Relaxed surfaces of Ti8O15 (Cmm2)

Miller indices refer to the conventional cell with roughly a = 7.6 Å, b = 7.7 Å, c = 9.5 Å. A slab's termination, or an adsorbate's site, needn't be the most stable one. Unless it was free, the lattice is the bulk crystal's, which may come from another functional.

A (114) slab (75 O and 40 Ti atoms), relaxed in r2SCAN with the first 44 atoms held:
115
Lattice="5.3269 0 0 -0.0912 23.3723 0 0 0 25.4829" pbc="T T F"
Ti 1.317 5.092 10.78
Ti 3.903 16.786 10.787
O 2.641 3.711 10.991
O 5.259 15.405 11.01
O 3.93 11.106 11.161
O 1.123 22.682 11.224
Ti 2.572 21.398 11.343
Ti 5.281 9.741 11.407
O 3.999 8.351 11.457
O 1.343 19.932 11.566
O 2.595 15.729 11.728
Ti 3.964 2.638 11.887
Ti 1.287 14.324 11.897
O 2.606 12.951 12.047
O 5.316 1.282 12.085
O 4.022 20.459 12.226
O 1.306 8.653 12.267
Ti 2.629 7.261 12.386
Ti 5.247 18.97 12.437
O 1.26 5.843 12.588
O 3.824 17.68 12.581
O 2.652 1.609 12.811
O 5.27 13.301 12.823
Ti 1.34 0.236 12.97
Ti 3.926 11.93 12.976
O 5.281 10.549 13.199
O 2.572 22.227 13.18
O 3.953 6.25 13.35
O 1.145 17.826 13.413
Ti 2.595 16.542 13.532
O 4.021 3.495 13.647
Ti 5.304 4.885 13.596
O 1.366 15.076 13.755
O 2.618 10.873 13.917
Ti 1.31 9.468 14.086
Ti 3.895 21.154 14.076
O 2.629 8.095 14.236
O 5.247 19.798 14.275
O 4.045 15.603 14.415
O 1.329 3.796 14.456
Ti 2.652 2.405 14.575
Ti 5.27 14.114 14.626
O 1.283 0.987 14.777
O 3.847 12.824 14.77
O 2.323 2.141 7.384
O 2.804 22.568 7.575
O 5.126 10.492 7.681
Ti 4.052 11.938 7.918
O 1.69 18.622 7.871
Ti 1.754 0.533 7.956
O 3.934 4.135 8.044
O 4.727 7.082 8.044
O 4.656 13.663 8.004
O 1.348 15.698 8.036
O 2.33 11.501 8.308
Ti 2.458 17.079 8.347
Ti 5.164 5.36 8.416
O -0.031 23.257 8.388
O 2.495 8.603 8.711
Ti 1.225 9.92 8.675
O 5.224 20.443 8.756
Ti 3.971 21.762 8.766
O 1.412 4.443 8.874
O 4.107 16.272 8.892
Ti 2.798 3.043 8.971
Ti 0.17 14.831 9.081
O 1.764 1.304 9.63
Ti 3.804 7.677 9.575
Ti 1.131 19.359 9.55
O 2.602 20.654 9.555
O 4.313 2.143 9.956
O 1.407 13.659 10.002
O 2.304 17.636 10.039
O 4.958 5.757 10.168
Ti 0.076 0.593 10.277
Ti 2.528 12.071 10.269
O 1.236 10.69 10.396
O 3.866 22.639 10.399
O 2.452 6.593 10.556
O 5.1 18.293 10.551
O 5.249 8.347 15.002
O 2.591 20.106 14.966
Ti 3.881 6.946 15.152
Ti 1.271 18.743 15.157
O 4.133 1.517 15.399
O 1.37 13.097 15.421
O 2.444 17.226 15.437
O 5.076 5.524 15.466
O 4.05 22.012 15.814
O 2.254 6.161 15.852
O 1.338 10.187 15.902
Ti 2.73 11.543 15.868
Ti 0.07 23.312 16.02
Ti 3.691 16.045 16.367
Ti 1.215 4.485 16.451
O 5.032 14.605 16.545
O 2.431 3.002 16.565
O 4.07 10.576 16.648
Ti 5.218 9.159 16.666
Ti 2.618 20.925 16.658
O 1.418 22.282 16.727
O 3.869 7.718 17.038
Ti 4.08 2.213 17.081
Ti 1.331 13.751 17.101
O 1.379 19.421 17.082
O 5.181 3.573 17.27
O 2.446 15.137 17.302
Ti 2.219 6.972 17.512
O 4.917 0.711 17.631
O 2.189 12.262 17.575
O 4.479 17.125 17.568
Ti 5.05 18.86 17.571
O 1.038 8.282 17.845
O 3.86 20.171 17.807
O 1.683 5.353 18.081
